Relaxed structures from a DFT study of interstitial F in SiGe (F-43m)

They can include metastable forms and reference structures, such as a clean host or a free molecule. Learned potentials proposed many of the starting structures, and made any amorphous part.

A periodic cell (FGe128Si128, charge -1), relaxed in DD-r2SCAN (7.7% exact exchange):
257
Lattice="-11.0769 11.0769 11.0769 11.0769 -11.0769 11.0769 11.0769 11.0769 -11.0769" pbc="T T T"
Si 9.659 12.482 -6.956
Si 9.688 6.93 -6.926
Si 6.929 9.681 -6.883
Ge 8.307 5.54 -5.539
Ge 13.846 5.542 -5.542
Ge 5.536 8.292 -5.524
Ge 11.077 8.31 -5.538
Ge 8.322 11.083 -5.534
Ge 5.544 13.861 -5.533
Si 9.691 4.156 -4.155
Si 15.223 4.156 -4.156
Si 12.46 6.925 -4.155
Si 4.152 9.691 -4.151
Si 6.924 12.463 -4.156
Si 4.153 4.15 -4.15
Si 6.92 6.913 -4.144
Si 9.696 9.696 -4.149
Si 4.157 15.235 -4.149
Ge 2.768 2.768 -2.767
Ge 8.309 2.769 -2.768
Ge 19.382 2.767 -2.759
Ge 5.538 5.532 -2.761
Ge 11.073 5.542 -2.768
Ge 2.768 8.307 -2.766
Ge 8.306 8.309 -2.77
Ge 5.539 11.078 -2.771
Ge 2.771 13.845 -2.77
Si 4.153 1.384 -1.382
Si 9.695 1.385 -1.385
Si 15.228 1.42 -1.387
Si 1.389 4.158 -1.381
Si 6.923 4.15 -1.38
Si 12.458 4.156 -1.392
Si 4.155 6.924 -1.381
Si 9.688 6.927 -1.385
Si 1.385 9.694 -1.381
Si 6.922 9.694 -1.385
Si 4.155 12.461 -1.385
Si 1.388 15.227 -1.385
Ge 2.767 0.001 0.001
Ge 13.846 0.006 0.006
Ge 0.004 2.784 0.006
Ge 5.538 2.768 0.003
Ge 11.078 2.773 0
Ge 16.596 2.869 -0.018
Ge 2.771 5.542 0.002
Ge 8.307 5.54 0.002
Ge 13.83 5.552 -0.001
Ge 0.003 8.31 0.002
Ge 5.539 8.31 0.001
Ge 11.07 8.316 0
Ge 2.771 11.078 0.001
Ge 8.306 11.08 0
Ge 0.001 13.846 0.002
Ge 5.541 13.845 0
Ge 2.777 16.609 0
Ge 0.014 19.369 -0.001
F 16.774 0.159 0.16
Si 17.83 1.215 1.216
Si 4.153 -1.383 1.384
Si 9.695 -1.385 1.385
Si 15.228 -1.387 1.42
Si 1.382 1.386 1.386
Si 6.924 1.382 1.382
Si 12.459 1.384 1.384
Si 4.153 4.154 1.387
Si 9.692 4.155 1.384
Si 15.219 4.194 1.392
Si 1.377 6.916 1.388
Si 6.922 6.924 1.386
Si 12.451 6.933 1.383
Si -1.385 9.692 1.386
Si 4.151 9.69 1.387
Si 9.688 9.697 1.386
Si 1.385 12.461 1.386
Si 6.92 12.458 1.386
Si -1.384 15.231 1.384
Si 4.158 15.227 1.386
Si 1.394 17.99 1.383
Si -1.345 20.758 1.392
Ge 19.285 2.67 2.671
Ge 2.768 -2.767 2.768
Ge 8.309 -2.768 2.77
Ge 19.382 -2.759 2.767
Ge 0.004 0.006 2.784
Ge 5.538 0.003 2.768
Ge 11.078 0 2.773
Ge 2.767 2.771 2.771
Ge 8.309 2.765 2.766
Ge 13.856 2.767 2.767
Ge -0.015 5.524 2.761
Ge 5.538 5.538 2.77
Ge 11.078 5.538 2.77
Ge -2.768 8.306 2.771
Ge 2.764 8.303 2.769
Ge 8.307 8.309 2.771
Ge -0.001 11.077 2.77
Ge 5.536 11.075 2.772
Ge 2.77 13.846 2.771
Ge 8.303 13.842 2.771
Ge -0.001 16.617 2.77
Ge 16.596 -0.019 2.87
Si 6.924 4.148 4.148
Si 18.02 4.121 4.121
Si -1.391 12.463 4.148
Si 9.691 -4.156 4.156
Si 15.223 -4.156 4.156
Si 4.153 -4.15 4.151
Si 1.389 -1.381 4.158
Si 6.923 -1.38 4.151
Si 12.458 -1.392 4.156
Si 4.153 1.386 4.154
Si 9.692 1.383 4.155
Si 15.219 1.391 4.194
Si 1.377 4.154 4.154
Si 12.468 4.15 4.151
Si -1.385 6.916 4.154
Si 4.152 6.922 4.155
Si 9.694 6.921 4.153
Si -4.153 9.692 4.154
Si 1.383 9.691 4.155
Si 6.923 9.692 4.157
Si 4.153 12.462 4.157
Si -4.156 15.231 4.155
Si 1.382 15.233 4.153
Ge 8.307 -5.539 5.541
Ge 13.846 -5.542 5.543
Ge 5.538 -2.761 5.532
Ge 11.073 -2.769 5.543
Ge 2.771 0.002 5.542
Ge 8.307 0.002 5.54
Ge -0.015 2.761 5.524
Ge 5.538 2.77 5.538
Ge 11.078 2.769 5.538
Ge -2.778 5.524 5.524
Ge 2.764 5.538 5.538
Ge 8.307 5.531 5.531
Ge 13.848 5.539 5.539
Ge -5.537 8.31 5.542
Ge -0.001 8.304 5.538
Ge 5.536 8.305 5.539
Ge 11.08 8.308 5.535
Ge -2.769 11.077 5.538
Ge 2.766 11.075 5.539
Ge 8.311 11.077 5.54
Ge -5.537 13.846 5.54
Ge -0.008 13.846 5.531
Ge 5.538 13.85 5.54
Ge 13.83 -0.002 5.553
Si 9.688 -6.926 6.93
Si 12.46 -4.155 6.925
Si 6.92 -4.144 6.914
Si 4.155 -1.382 6.925
Si 9.688 -1.385 6.927
Si 1.377 1.388 6.916
Si 6.922 1.386 6.925
Si 12.451 1.382 6.933
Si -1.385 4.154 6.916
Si 4.152 4.154 6.922
Si 9.694 4.153 6.922
Si -4.151 6.916 6.916
Si 1.389 6.928 6.928
Si 6.926 6.913 6.913
Si 12.463 6.922 6.922
Si -6.921 9.694 6.925
Si -1.385 9.691 6.922
Si 4.161 9.7 6.925
Si 9.694 9.685 6.921
Si -4.153 12.461 6.925
Si 1.374 12.465 6.913
Si 6.922 12.461 6.921
Ge 5.536 -5.524 8.292
Ge 11.077 -5.538 8.31
Ge 2.768 -2.767 8.308
Ge 8.306 -2.77 8.31
Ge 0.003 0.002 8.311
Ge 5.539 0.001 8.31
Ge 11.07 0 8.316
Ge -2.768 2.771 8.306
Ge 2.764 2.769 8.303
Ge 8.307 2.771 8.309
Ge -5.537 5.542 8.311
Ge -0.001 5.538 8.304
Ge 5.536 5.539 8.305
Ge 11.08 5.535 8.308
Ge -8.306 8.307 8.308
Ge -2.77 8.303 8.303
Ge 2.775 8.314 8.314
Ge 8.305 8.294 8.295
Ge -5.538 11.078 8.31
Ge 0 11.075 8.305
Ge 5.544 11.083 8.308
Ge 2.755 13.844 8.295
Si 6.929 -6.883 9.681
Si 4.152 -4.151 9.691
Si 9.696 -4.149 9.696
Si 1.385 -1.382 9.694
Si 6.922 -1.385 9.695
Si -1.385 1.386 9.692
Si 4.151 1.387 9.69
Si 9.688 1.385 9.697
Si -4.153 4.154 9.692
Si 1.383 4.154 9.691
Si 6.923 4.157 9.692
Si -6.921 6.924 9.694
Si -1.385 6.922 9.691
Si 4.161 6.924 9.7
Si 9.694 6.92 9.685
Si -9.69 9.691 9.691
Si -4.152 9.69 9.69
Si 1.385 9.7 9.7
Si 6.958 9.69 9.69
Ge 8.322 -5.534 11.083
Ge 5.539 -2.771 11.078
Ge 2.771 0.001 11.078
Ge 8.306 0 11.08
Ge -0.001 2.77 11.077
Ge 5.536 2.772 11.075
Ge -2.769 5.538 11.077
Ge 2.766 5.539 11.075
Ge 8.311 5.54 11.077
Ge -5.538 8.31 11.078
Ge 0 8.305 11.075
Ge 5.544 8.308 11.083
Ge -2.767 11.075 11.075
Ge 8.407 11.058 11.058
Si 9.659 -6.956 12.483
Si 6.924 -4.156 12.463
Si 4.155 -1.385 12.461
Si 1.385 1.386 12.461
Si 6.919 1.386 12.459
Si -1.391 4.148 12.463
Si 4.153 4.157 12.462
Si -4.153 6.924 12.461
Si 1.374 6.913 12.465
Si 6.922 6.921 12.461
Ge 2.771 -2.77 13.845
Ge 0.001 0.002 13.846
Ge 5.541 0 13.845
Ge 2.77 2.771 13.847
Ge 8.303 2.771 13.843
Ge -5.537 5.54 13.846
Ge -0.008 5.531 13.846
Ge 5.538 5.54 13.85
Ge 2.755 8.294 13.845
Ge 5.544 -5.534 13.861
Si 4.157 -4.149 15.235
Si 1.388 -1.385 15.228
Si -1.384 1.383 15.232
Si 4.158 1.385 15.227
Si -4.156 4.155 15.232
Si 1.382 4.153 15.233
Ge 2.777 0 16.609
Ge -0.001 2.769 16.618
Si 1.394 1.382 17.991
Ge 0.014 -0.002 19.369
Si -1.345 1.391 20.758

A periodic cell (FGe128Si128, charge +1), relaxed in r2SCAN:
257
Lattice="-11.0934 11.0934 11.0934 11.0934 -11.0934 11.0934 11.0934 11.0934 -11.0934" pbc="T T T"
Si 9.704 9.713 -9.703
Ge 8.318 8.325 -8.318
Si 15.251 6.933 -6.935
Si 6.931 9.71 -6.929
Si 9.704 12.48 -6.932
Ge 8.323 5.544 -5.546
Ge 5.546 8.32 -5.545
Ge 11.093 8.319 -5.549
Ge 8.318 11.094 -5.544
Ge 5.546 13.865 -5.546
Si 9.707 4.16 -4.156
Si 15.253 4.161 -4.158
Si 6.933 6.933 -4.161
Si 12.478 6.931 -4.162
Si 4.158 9.709 -4.159
Si 9.706 9.705 -4.161
Si 6.932 12.481 -4.157
Si 4.162 15.254 -4.158
Ge 2.777 2.774 -2.776
Ge 8.319 2.772 -2.773
Ge 13.868 2.777 -2.769
Ge 5.547 5.546 -2.776
Ge 11.095 5.547 -2.773
Ge 2.77 8.326 -2.772
Ge 8.321 8.319 -2.775
Ge 13.866 8.318 -2.775
Ge 5.544 11.093 -2.772
Ge 11.093 11.091 -2.774
Si 9.705 1.387 -1.385
Si 15.252 1.391 -1.382
Si 1.388 4.159 -1.389
Si 6.933 4.16 -1.387
Si 12.481 4.163 -1.385
Si 4.159 6.932 -1.387
Si 9.708 6.933 -1.387
Si 1.382 9.706 -1.37
Si 6.936 9.705 -1.386
Si 4.167 12.482 -1.372
Ge 2.775 0.003 -0.001
Ge 8.319 -0.002 0
Ge 13.856 0.011 0
Ge 19.414 0.005 0.004
Ge 0.001 2.775 0
Ge 5.547 2.772 -0.002
Ge 11.095 2.773 -0.001
Ge 16.641 2.776 0.002
Ge 2.775 5.543 -0.003
Ge 8.332 5.535 -0.003
Ge 13.87 5.55 0
Ge 0.004 8.307 0.005
Ge 5.581 8.284 -0.004
Ge 11.095 8.32 -0.002
Ge 2.862 11.008 0.008
Ge 8.323 11.091 -0.002
Ge 5.561 13.864 0.003
Ge 2.771 16.649 0.016
F 0.559 13.06 0.802
Si 4.16 -1.385 1.384
Si 9.704 -1.388 1.387
Si 15.235 -1.368 1.391
Si 1.382 1.386 1.382
Si 6.932 1.385 1.384
Si 12.476 1.391 1.388
Si 18.026 1.39 1.389
Si 4.159 4.156 1.383
Si 9.713 4.155 1.386
Si 15.255 4.163 1.387
Si 1.392 6.923 1.392
Si 6.955 6.911 1.389
Si 12.482 6.935 1.384
Si 4.223 9.642 1.414
Si -1.363 9.705 1.391
Si 9.71 9.708 1.383
Si 6.943 12.475 1.392
Si 4.167 15.239 1.385
Si 1.383 18.045 1.384
Si 1.671 12.17 1.697
Ge 2.775 -2.767 2.776
Ge 8.318 -2.775 2.773
Ge 13.865 -2.774 2.774
Ge 0 0.002 2.776
Ge 5.546 0 2.771
Ge 11.093 -0.002 2.771
Ge 16.639 0.003 2.774
Ge -2.774 2.774 2.775
Ge 2.763 2.774 2.763
Ge 8.321 2.77 2.769
Ge 13.868 2.775 2.771
Ge -0.004 5.543 2.775
Ge 5.55 5.537 2.768
Ge 11.097 5.547 2.769
Ge -2.771 8.325 2.772
Ge 2.788 8.288 2.789
Ge 8.327 8.319 2.767
Ge 5.572 11.081 2.786
Ge 0.01 16.645 2.761
Ge 5.544 16.639 2.774
Ge 0.025 10.964 2.903
Ge 2.861 13.859 2.858
Si 4.141 1.383 4.142
Si 9.711 6.938 4.149
Si 9.705 -4.158 4.162
Si 15.252 -4.16 4.164
Si 1.385 -1.385 4.162
Si 6.931 -1.39 4.157
Si 12.478 -1.388 4.159
Si 9.704 1.383 4.155
Si 15.254 1.389 4.159
Si -4.161 4.16 4.161
Si 1.382 4.156 4.159
Si 6.93 4.153 4.15
Si 12.483 4.163 4.155
Si -1.388 6.929 4.162
Si 4.173 6.911 4.171
Si -4.159 9.709 4.158
Si 6.951 9.697 4.17
Si -1.363 12.476 4.162
Si 4.222 12.453 4.224
Si 1.382 15.238 4.162
Si -4.15 15.25 4.157
Si -1.387 18.023 4.159
Si 1.422 9.611 4.256
Ge 8.321 -5.544 5.549
Ge 13.866 -5.545 5.55
Ge 5.546 -2.774 5.547
Ge 11.093 -2.771 5.549
Ge 2.772 0 5.548
Ge 8.318 -0.002 5.542
Ge 13.869 -0.002 5.54
Ge -0.002 2.771 5.548
Ge 5.516 2.777 5.516
Ge 11.089 2.777 5.534
Ge -2.776 5.544 5.548
Ge 2.766 5.537 5.55
Ge 13.868 5.547 5.544
Ge 8.308 5.56 5.525
Ge -5.545 8.321 5.546
Ge 5.548 8.319 5.548
Ge 11.089 8.343 5.524
Ge -2.771 11.095 5.542
Ge 8.327 11.1 5.549
Ge -5.543 13.866 5.543
Ge 2.77 16.639 5.541
Ge -0.008 8.266 5.601
Ge 2.788 11.078 5.579
Ge 0.004 13.862 5.56
Ge 5.581 13.871 5.583
Si 9.708 -6.932 6.934
Si 6.933 -4.159 6.934
Si 12.478 -4.158 6.936
Si 4.158 -1.39 6.933
Si 9.706 -1.385 6.937
Si 1.384 1.384 6.933
Si 6.881 1.377 6.883
Si 12.477 1.39 6.916
Si -1.387 4.158 6.935
Si 4.148 4.154 6.929
Si 9.692 4.173 6.899
Si -4.16 6.934 6.933
Si 6.931 6.936 6.931
Si 12.487 6.973 6.894
Si -6.93 9.709 6.932
Si -1.388 9.705 6.938
Si 9.711 9.718 6.929
Si -4.157 12.48 6.932
Si 1.392 12.475 6.945
Si -6.93 15.254 6.93
Si 1.389 6.9 6.967
Si 4.173 9.696 6.956
Si 6.954 12.478 6.956
Ge 8.23 2.807 8.231
Ge 8.332 -8.316 8.332
Ge 5.547 -5.544 8.321
Ge 11.095 -5.547 8.32
Ge 8.323 -2.773 8.323
Ge 5.544 -0.003 8.322
Ge 11.103 0.013 8.316
Ge -2.773 2.771 8.32
Ge 2.768 2.769 8.322
Ge 13.864 2.758 8.312
Ge -5.545 5.545 8.322
Ge -0.004 5.526 8.341
Ge 5.521 5.561 8.307
Ge 11.063 5.615 8.252
Ge -8.319 8.323 8.32
Ge -2.776 8.319 8.323
Ge 2.766 8.318 8.33
Ge 8.308 8.343 8.307
Ge -5.544 11.093 8.319
Ge -0.004 11.092 8.324
Ge 5.55 11.099 8.33
Si 9.591 1.391 9.585
Si 12.505 4.259 9.608
Si 9.713 -9.706 9.713
Si 6.933 -6.932 9.708
Si 4.163 -4.156 9.706
Si 9.707 -4.164 9.707
Si 1.386 -1.388 9.705
Si 6.944 -1.383 9.71
Si -1.386 1.385 9.706
Si 4.155 1.383 9.705
Si 1.386 4.148 9.719
Si -4.154 4.161 9.706
Si 6.895 4.176 9.691
Si -6.931 6.932 9.707
Si -1.387 6.932 9.71
Si 4.148 6.938 9.713
Si 9.692 6.968 9.694
Si -9.704 9.712 9.704
Si -4.161 9.706 9.707
Si 1.382 9.708 9.712
Si 6.93 9.717 9.714
Si -6.932 12.48 9.704
Ge 10.688 3.188 10.679
Ge 8.319 -5.547 11.095
Ge 5.551 -2.769 11.095
Ge 2.771 -0.002 11.094
Ge 8.326 0.016 11.107
Ge -0.002 2.768 11.1
Ge 5.535 2.778 11.09
Ge -2.773 5.547 11.096
Ge 2.768 5.545 11.099
Ge 8.23 5.636 11.06
Ge -5.548 8.32 11.095
Ge -0.002 8.319 11.096
Ge 11.089 8.333 11.09
Ge 5.516 8.351 11.09
Si 9.705 -6.934 12.48
Si 6.936 -4.158 12.48
Si 4.16 -1.387 12.478
Si 1.387 1.387 12.48
Si 6.92 1.391 12.476
Si -1.386 4.161 12.482
Si 4.155 4.162 12.484
Si 9.591 4.282 12.477
Si -4.161 6.931 12.48
Si 1.384 6.934 12.483
Si 6.882 6.984 12.49
Ge 5.549 -5.545 13.867
Ge 2.774 -2.773 13.865
Ge -0.001 0.006 13.862
Ge 5.543 -0.001 13.868
Ge -2.77 2.776 13.869
Ge 2.771 2.773 13.869
Ge 8.326 2.76 13.851
Ge -0.001 5.548 13.87
Ge 5.544 5.545 13.87
Si 1.391 -1.374 15.241
Si 4.163 -4.158 15.252
Si -1.383 1.391 15.253
Si 4.16 1.389 15.254
Si -4.158 4.16 15.256
Si 1.386 4.163 15.255
Ge 2.774 0.002 16.64
Ge 0.002 2.776 16.641
Si 1.389 1.39 18.026
Ge 0.003 0.005 19.413

A periodic cell (FGe128Si128, charge -1), relaxed in r2SCAN:
257
Lattice="-11.0934 11.0934 11.0934 11.0934 -11.0934 11.0934 11.0934 11.0934 -11.0934" pbc="T T T"
Si 9.674 12.501 -6.966
Si 9.703 6.94 -6.937
Si 6.94 9.695 -6.893
Ge 13.867 5.551 -5.55
Ge 8.32 5.549 -5.547
Ge 5.544 8.304 -5.532
Ge 11.093 8.323 -5.546
Ge 8.334 11.099 -5.542
Ge 5.552 13.882 -5.542
Si 4.159 4.156 -4.156
Si 9.705 4.162 -4.162
Si 15.245 4.162 -4.162
Si 6.93 6.924 -4.15
Si 12.478 6.935 -4.161
Si 4.158 9.705 -4.157
Si 9.71 9.71 -4.155
Si 6.934 12.482 -4.162
Si 4.163 15.258 -4.155
Ge 2.772 2.772 -2.771
Ge 8.321 2.774 -2.772
Ge 19.41 2.771 -2.763
Ge 5.546 5.54 -2.765
Ge 11.089 5.551 -2.773
Ge 2.772 8.32 -2.771
Ge 8.318 8.322 -2.774
Ge 5.547 11.095 -2.775
Ge 2.775 13.865 -2.774
Si 4.159 1.386 -1.384
Si 9.709 1.387 -1.387
Si 15.25 1.422 -1.389
Si 1.391 4.164 -1.383
Si 6.934 4.156 -1.382
Si 12.477 4.162 -1.394
Si 4.161 6.935 -1.384
Si 9.703 6.937 -1.387
Si 1.387 9.708 -1.383
Si 6.932 9.709 -1.387
Si 4.161 12.48 -1.387
Si 1.39 15.25 -1.387
Ge 2.771 0.001 0.001
Ge 13.866 0.006 0.006
Ge 0.004 2.788 0.006
Ge 5.546 2.772 0.003
Ge 11.094 2.777 0
Ge 16.621 2.873 -0.018
Ge 8.319 5.548 0.002
Ge 2.776 5.55 0.002
Ge 13.85 5.561 -0.002
Ge 0.003 8.323 0.002
Ge 5.547 8.322 0.001
Ge 11.086 8.328 0
Ge 2.775 11.095 0.001
Ge 8.318 11.096 0
Ge 0.001 13.866 0.002
Ge 5.549 13.865 0
Ge 2.781 16.633 0
Ge 0.013 19.397 -0.002
F 16.797 0.157 0.158
Si 17.859 1.22 1.22
Si 4.159 -1.385 1.386
Si 9.709 -1.387 1.387
Si 15.25 -1.389 1.422
Si 1.384 1.388 1.389
Si 6.934 1.384 1.384
Si 12.477 1.386 1.386
Si 4.159 4.16 1.389
Si 9.707 4.161 1.386
Si 15.241 4.2 1.394
Si 1.379 6.927 1.39
Si 6.932 6.935 1.388
Si 12.47 6.943 1.385
Si -1.387 9.706 1.389
Si 4.157 9.704 1.389
Si 9.703 9.711 1.388
Si 1.387 12.48 1.388
Si 6.93 12.477 1.388
Si 4.164 15.25 1.388
Si -1.386 15.254 1.386
Si 1.396 18.017 1.385
Si -1.347 20.789 1.394
Ge 19.315 2.675 2.676
Ge 2.772 -2.771 2.772
Ge 8.321 -2.773 2.774
Ge 19.41 -2.763 2.771
Ge 0.004 0.006 2.789
Ge 5.546 0.003 2.772
Ge 11.094 0 2.777
Ge 2.771 2.775 2.775
Ge 8.321 2.769 2.77
Ge 13.876 2.771 2.771
Ge -0.015 5.532 2.765
Ge 5.546 5.546 2.774
Ge 11.095 5.546 2.774
Ge -2.772 8.318 2.775
Ge 2.768 8.316 2.773
Ge 8.32 8.321 2.775
Ge -0.001 11.093 2.774
Ge 5.544 11.091 2.776
Ge 2.774 13.867 2.775
Ge 8.316 13.863 2.775
Ge -0.001 16.642 2.774
Ge 16.621 -0.019 2.874
Si 18.047 4.127 4.128
Si 4.159 -4.156 4.157
Si 9.705 -4.162 4.162
Si 15.245 -4.163 4.163
Si 1.391 -1.383 4.165
Si 6.934 -1.382 4.157
Si 12.477 -1.394 4.163
Si 4.159 1.388 4.16
Si 9.707 1.385 4.161
Si 15.241 1.394 4.201
Si 1.379 4.16 4.16
Si 6.934 4.154 4.155
Si 12.486 4.157 4.157
Si -1.387 6.926 4.16
Si 4.158 6.932 4.161
Si 9.708 6.932 4.159
Si -4.159 9.706 4.16
Si 1.385 9.705 4.161
Si 6.933 9.706 4.164
Si -1.393 12.481 4.155
Si 4.159 12.48 4.164
Si -4.162 15.254 4.161
Si 1.384 15.255 4.159
Ge 8.32 -5.548 5.549
Ge 5.546 -2.765 5.54
Ge 8.319 0.002 5.549
Ge -0.015 2.765 5.533
Ge 5.546 2.774 5.546
Ge 11.095 2.773 5.546
Ge -2.782 5.532 5.533
Ge 2.769 5.546 5.546
Ge 8.319 5.539 5.539
Ge 13.869 5.547 5.547
Ge -0.001 8.316 5.546
Ge 5.544 8.317 5.548
Ge 11.097 8.32 5.543
Ge -2.774 11.093 5.546
Ge 2.77 11.092 5.548
Ge 8.323 11.093 5.548
Ge -5.546 13.866 5.549
Ge -0.008 13.867 5.539
Ge 5.546 13.87 5.548
Ge 13.867 -5.55 5.551
Ge 11.089 -2.773 5.551
Ge 2.776 0.002 5.551
Ge 13.85 -0.002 5.561
Ge -5.546 8.323 5.551
Si 9.703 -6.937 6.94
Si 6.93 -4.15 6.924
Si 12.478 -4.161 6.936
Si 4.161 -1.384 6.935
Si 9.703 -1.387 6.938
Si 1.379 1.39 6.927
Si 6.932 1.388 6.935
Si 12.47 1.384 6.943
Si -1.387 4.16 6.926
Si 4.158 4.16 6.932
Si 9.708 4.159 6.932
Si -4.157 6.927 6.927
Si 1.391 6.939 6.939
Si 6.937 6.923 6.923
Si 12.481 6.932 6.932
Si -6.931 9.708 6.935
Si -1.387 9.705 6.932
Si 4.167 9.714 6.935
Si 9.709 9.699 6.931
Si -4.159 12.48 6.935
Si 1.376 12.484 6.923
Si 6.932 12.48 6.931
Ge 5.544 -5.533 8.304
Ge 11.093 -5.547 8.323
Ge 2.772 -2.771 8.32
Ge 8.318 -2.774 8.322
Ge 0.003 0.002 8.323
Ge 5.547 0.001 8.323
Ge 11.086 0 8.328
Ge -2.772 2.775 8.318
Ge 2.768 2.773 8.316
Ge 8.32 2.775 8.321
Ge -0.001 5.546 8.316
Ge 5.544 5.547 8.318
Ge 11.097 5.543 8.321
Ge -5.546 5.55 8.323
Ge -8.318 8.32 8.32
Ge -2.774 8.316 8.316
Ge 2.779 8.327 8.327
Ge 8.318 8.307 8.307
Ge -5.546 11.095 8.323
Ge 0 11.092 8.318
Ge 5.552 11.099 8.32
Ge 2.759 13.865 8.307
Si 6.94 -6.893 9.695
Si 4.158 -4.158 9.705
Si 9.711 -4.155 9.711
Si 1.388 -1.384 9.709
Si 6.932 -1.387 9.709
Si -1.387 1.388 9.707
Si 4.157 1.389 9.705
Si 9.703 1.387 9.712
Si -4.159 4.16 9.707
Si 1.385 4.16 9.706
Si 6.933 4.163 9.706
Si -6.931 6.935 9.709
Si -1.387 6.932 9.706
Si 4.167 6.934 9.714
Si 9.709 6.931 9.699
Si -9.705 9.705 9.705
Si -4.158 9.704 9.705
Si 1.387 9.714 9.714
Si 6.968 9.704 9.704
Ge 8.334 -5.542 11.1
Ge 5.547 -2.775 11.095
Ge 2.775 0.001 11.095
Ge 8.318 0 11.096
Ge -0.001 2.774 11.093
Ge 5.544 2.776 11.091
Ge -2.774 5.546 11.093
Ge 2.77 5.547 11.092
Ge 8.323 5.548 11.094
Ge -5.546 8.322 11.095
Ge 0 8.317 11.092
Ge 5.552 8.319 11.099
Ge -2.771 11.091 11.091
Ge 8.42 11.075 11.075
Si 9.674 -6.966 12.501
Si 6.934 -4.162 12.482
Si 4.161 -1.387 12.48
Si 1.387 1.388 12.48
Si 6.93 1.388 12.477
Si -1.393 4.154 12.482
Si 4.159 4.163 12.481
Si -4.159 6.935 12.48
Si 1.376 6.923 12.484
Si 6.932 6.931 12.48
Ge 5.552 -5.542 13.882
Ge 2.775 -2.774 13.865
Ge 0.001 0.002 13.866
Ge 5.549 0 13.865
Ge 2.774 2.775 13.867
Ge 8.316 2.775 13.863
Ge -5.546 5.548 13.866
Ge -0.008 5.539 13.867
Ge 5.546 5.548 13.871
Ge 2.759 8.307 13.865
Si 4.163 -4.155 15.258
Si 1.39 -1.387 15.25
Si -1.386 1.385 15.254
Si 4.164 1.387 15.25
Si -4.162 4.161 15.254
Si 1.384 4.159 15.256
Ge 2.781 0 16.634
Ge -0.001 2.773 16.642
Si 1.396 1.384 18.017
Ge 0.013 -0.002 19.398
Si -1.347 1.394 20.789
